Computed properties of Mg2Sb2SeS3I2 (Cm)

Mg2Sb2SeS3I2 was built from MgSbSe2I (C2/m; itself a constructed crystal) by replacing 75% of the Se by S in an ordered pattern.

The geometry is from r2SCAN (our DFT code, 500 eV cutoff) under symmetry constraints. Single-point runs followed with the hybrid HSE06 (VASP). Values from PBEsol (our DFT code) and r2SCAN+SOC (our DFT code) follow a separate relaxation.

Computing times, on virtual CPUs of a shared AMD EPYC server
Method | k-points | One run
r2SCAN (our DFT code) | 7×7×3 | 2.5 min on 1 CPU
PBEsol (our DFT code) | 7×7×3 | 80 s on 1 CPU
r2SCAN+SOC (our DFT code) | 7×7×3 | 2.5 min on 2 CPUs
HSE06 (VASP) | 4×4×2 | not given
One run is the wall time to compute the 10-atom cell from scratch, at fixed geometry with those k-points, plus any analysis of its bands, orbitals and charges, which differs between methods.

The formation energy's elemental references include the I2 molecule and the S8 molecule.

The crystal is monoclinic (Cm). Its primitive cell in POSCAR format:
Mg2Sb2SeS3I2
1.0
6.7023 -1.9907 -0.0876
6.7023 1.9907 -0.0876
-0.4138 0 9.8892
Mg S Se Sb I
2 3 1 2 2
Direct
0.0082 0.0082 0.0039
0.0002 0.0002 0.5037
0.0719 0.0719 0.7627
0.9273 0.9273 0.2386
0.6362 0.6362 0.0494
0.3604 0.3604 0.9417
0.3048 0.3048 0.1871
0.6951 0.6951 0.8179
0.3628 0.3628 0.571
0.6333 0.6333 0.4241

At 0 K, r2SCAN finds no imaginary vibration at the zone centre.

Property | r2SCAN | HSE06 | PBEsol | r2SCAN+SOC
Band gap (eV) | 1.50 | 1.92 | 1.30 | 1.33
Formation energy (eV/atom) | −0.905 | n/a | −0.824 | −0.896
Volume per atom (Å³) | 26.37 | n/a | 24.89 | 26.41
Mean static permittivity | 24.8 | n/a | 29.5 | n/a
Bulk modulus (GPa) | n/a | n/a | 39 | n/a
Harmonic-mean electron mass (m_e) | 0.401 | n/a | 0.320 | n/a

In r2SCAN the gap is nearly direct; the valence edge is mainly I p and S p; the conduction edge is mainly Sb p. Local-orbital vdW-DF in the program SIESTA disagrees on the volume per atom, giving 28.57 Å³.